Relaxed structures: P212121 BaGeO3(001) on P42/mnm TiO2(101)

1 cell of BaGeO3(001) on 1 of TiO2(101), with [100] along [010]; the film is strained by −0.1% and −4.2% in the plane and +2.5% along its normal. The learned potential PET-MAD placed the film on the substrate, for up to three pairs of terminations. DFT then relaxed up to 6 Å on each side of the interface, with the rest of the substrate held and the rest of the film rigid, and the same atoms of each slab alone.

The interface (6 Ba, 6 Ge, 50 O and 16 Ti atoms), relaxed in r2SCAN+rVV10:
78
Lattice="4.5875 0 0 0 5.4581 0 0 0 51.2" pbc="T T F"
O 0.961 1.795 6.647
O 1.33 4.523 6.647
Ti 0.228 0.342 7.452
Ti 2.066 3.07 7.452
O 3.197 1.435 8.091
O 3.683 4.165 8.092
O 0.923 0.213 9.124
O 1.37 2.943 9.124
Ti 2.401 1.361 9.804
Ti 4.48 4.089 9.802
O 3.674 2.569 10.593
O 3.206 5.298 10.593
O 1.404 1.347 11.562
O 0.891 4.076 11.563
Ti 0 2.554 12.33
Ti 2.294 5.283 12.33
O 3.689 0.998 13.086
O 3.192 3.727 13.086
O 0.898 2.507 14.059
O 1.396 5.237 14.059
Ti 0 0.952 14.815
Ti 2.294 3.681 14.815
O 3.192 2.125 15.572
O 3.689 4.854 15.572
O 0.898 0.905 16.545
O 1.396 3.634 16.545
Ti 2.294 2.078 17.301
Ti 0 4.807 17.301
O 3.192 0.522 18.057
O 3.689 3.251 18.057
O 1.396 2.032 19.03
O 0.898 4.761 19.03
Ti 2.294 0.476 19.787
Ti 0 3.205 19.787
O 3.201 4.375 20.539
O 3.721 1.665 20.56
O 1.435 0.435 21.525
O 0.927 3.186 21.511
Ti 0.038 1.735 22.311
Ti 2.258 4.334 22.277
O 3.733 0.049 22.922
O 3.22 2.76 23.048
O 0.955 1.565 24.029
O 1.455 4.333 24.015
Ti 4.538 5.357 24.498
Ti 2.444 2.61 24.936
O 3.712 3.948 25.368
O 3.377 1.177 25.517
O 1.51 2.999 26.725
Ba 3.337 4.996 27.632
Ge 0.984 2.186 28.15
O 1.13 0.482 28.296
O 3.827 2.418 28.532
O 1.532 2.873 29.734
Ge 3.287 2.902 30.187
O 3.562 4.568 30.458
Ba 1.2 0.229 31.094
O 3.551 1.828 31.499
O 1.303 4.525 33.447
Ba 3.681 2.856 33.943
O 1.317 1.762 34.666
Ge 1.618 0.083 34.791
O 3.405 0.009 35.113
O 1.112 4.999 36.437
Ge 3.912 4.925 36.759
O 3.611 3.247 36.884
Ba 1.389 2.153 37.606
O 3.597 0.482 38.104
O 1.276 3.196 40.012
Ba 3.476 4.868 40.516
O 1.248 0.487 41.319
Ge 0.954 2.184 41.359
O 3.757 2.281 41.645
O 1.468 2.757 42.987
Ge 3.266 2.779 43.329
O 3.556 4.465 43.447
Ba 1.187 0.146 44.106
O 3.559 1.63 44.545

The strained slab of P212121 BaGeO3(001) alone (6 Ba, 6 Ge and 18 O atoms), relaxed in r2SCAN+rVV10:
30
Lattice="4.5875 0 0 0 5.4581 0 0 0 30.72" pbc="T T F"
O 1.258 3.361 6.575
Ba 3.478 4.88 7.042
O 1.254 0.543 7.714
Ge 0.967 2.232 7.812
O 3.755 2.265 8.153
O 1.456 2.748 9.489
Ge 3.24 2.844 9.778
O 3.536 4.54 9.812
Ba 1.174 0.159 10.621
O 3.562 1.828 11.122
O 1.303 4.536 13.033
Ba 3.68 2.866 13.529
O 1.316 1.772 14.252
Ge 1.618 0.093 14.377
O 3.404 0.019 14.699
O 1.111 5.009 16.022
Ge 3.911 4.935 16.345
O 3.611 3.257 16.47
Ba 1.388 2.163 17.192
O 3.597 0.492 17.689
O 1.276 3.207 19.598
Ba 3.475 4.878 20.102
O 1.248 0.497 20.905
Ge 0.953 2.195 20.945
O 3.757 2.292 21.23
O 1.468 2.767 22.573
Ge 3.266 2.79 22.915
O 3.555 4.475 23.033
Ba 1.187 0.156 23.692
O 3.558 1.64 24.131
